Relaxed crystal structures

LiCoPO4 (Pc), relaxed in r2SCAN+U:
{"group": "Pn", "cell": {"a": 6.718, "b": 5.049, "c": 4.967, "beta": 89.72}, "sites": [["Li", "2a", 0.75, 0.3102, 0.99], ["Co", "2a", 0.247, 0.3138, 0.9912], ["P", "2a", -0.0004, 0.8098, -0.004], ["O", "2a", 0.1875, 0.6814, 0.873], ["O", "2a", 0.8104, 0.6806, 0.8805], ["O", "2a", 0.0004, 0.1086, 0.9331], ["O", "2a", 1.0007, 0.7599, 0.3026]]}

LiCoPO4 (Pc), relaxed in PBE+U:
{"group": "Pn", "cell": {"a": 6.793, "b": 5.124, "c": 5.045, "beta": 89.77}, "sites": [["Li", "2a", 0.75, 0.3102, 0.99], ["Co", "2a", 0.2469, 0.3121, 0.9909], ["P", "2a", 0, 0.8065, 0.9948], ["O", "2a", 0.1874, 0.6778, 0.8731], ["O", "2a", 0.8112, 0.6797, 0.8771], ["O", "2a", 0.0021, 0.1043, 0.9339], ["O", "2a", -0.0005, 0.7557, 0.2995]]}

LiCoPO4 (Pc), relaxed in r2SCAN+U:
{"group": "Pn", "cell": {"a": 6.004, "b": 5.494, "c": 4.947, "beta": 91.18}, "sites": [["Li", "2a", 0.25, 0.3354, 0.99], ["Co", "2a", 0.4976, 0.8439, 0.9905], ["P", "2a", 0.0022, 0.827, -0.0031], ["O", "2a", 0.2086, 0.6752, 0.9211], ["O", "2a", 0.7899, 0.7078, 0.8759], ["O", "2a", 0.0255, 0.0894, 0.887], ["O", "2a", 0.9845, 0.8384, 0.3066]]}

LiCoGe2O6 (C2/c), relaxed in r2SCAN+U:
{"group": "C2/c", "cell": {"a": 9.369, "b": 8.544, "c": 5.104, "beta": 101.5}, "sites": [["Li", "4e", 0, 0.2675, 0.25], ["Co", "4e", 0, 0.9124, 0.25], ["Ge", "8f", 0.3017, 0.097, 0.2052], ["O", "8f", 0.1084, 0.0809, 0.1156], ["O", "8f", 0.3801, 0.2611, 0.3701], ["O", "8f", 0.3633, 0.0685, 0.9038]]}

GeO2 (P3121), relaxed in r2SCAN+U:
{"group": "P3_121", "cell": {"a": 4.988, "c": 5.675}, "sites": [["Ge", "3a", 0.451, 0, "1/3"], ["O", "6c", 0.3962, 0.3032, 0.2435]]}

LiCoPO4 (Imma), relaxed in r2SCAN+U:
{"group": "Imma", "cell": {"a": 5.581, "b": 5.78, "c": 7.87}, "sites": [["P", "4e", 0, 0.25, 0.3724], ["Co", "4a", 0, 0, 0], ["Li", "4d", 0.25, 0.25, 0.75], ["O", "8h", 0, 0.0286, 0.2629], ["O", "8i", 0.2736, 0.25, 0.0098]]}

LiCoPO4 (P21), relaxed in r2SCAN+U:
{"group": "P2_1", "cell": {"a": 5.07, "b": 4.975, "c": 6.702, "beta": 89.34}, "sites": [["Co", "2a", 0.3009, 0.99, -0.0033], ["Li", "2a", 0.3239, 0.9923, 0.4991], ["P", "2a", 0.8082, -0.004, 0.7407], ["O", "2a", 0.6759, 0.8801, 0.9378], ["O", "2a", 0.6819, 0.8744, 0.5596], ["O", "2a", 0.1053, 0.9308, 0.7518], ["O", "2a", 0.7619, 0.3027, 0.7502]]}

LiCoPO4 (Cc), relaxed in r2SCAN+U:
{"group": "Cc", "cell": {"a": 8.73, "b": 4.818, "c": 8.853, "beta": 111.26}, "sites": [["Li", "4a", 0.875, 0.1228, 0.125], ["Co", "4a", 0.64, 0.6201, 0.8858], ["P", "4a", 0.0099, 0.6301, 0.0059], ["O", "4a", 0.0465, 0.827, 0.1511], ["O", "4a", 0.8592, 0.4459, 0.985], ["O", "4a", 0.9738, 0.8172, 0.8556], ["O", "4a", 0.1596, 0.4422, 0.0287]]}

LiCoPO4 (Cc), relaxed in r2SCAN+U:
{"group": "Cc", "cell": {"a": 4.668, "b": 8.783, "c": 8.512, "beta": 104.57}, "sites": [["Li", "4a", 0.539, 0.9451, 0.138], ["Co", "4a", 0.9178, 0.8063, 0.884], ["P", "4a", -0.0619, 0.1267, 0.0101], ["O", "4a", 0.8008, 0.1273, 0.1571], ["O", "4a", 0.1267, 0.9831, 1.0099], ["O", "4a", 0.6713, 0.1284, 0.8596], ["O", "4a", 0.1287, 0.27, 0.0124]]}
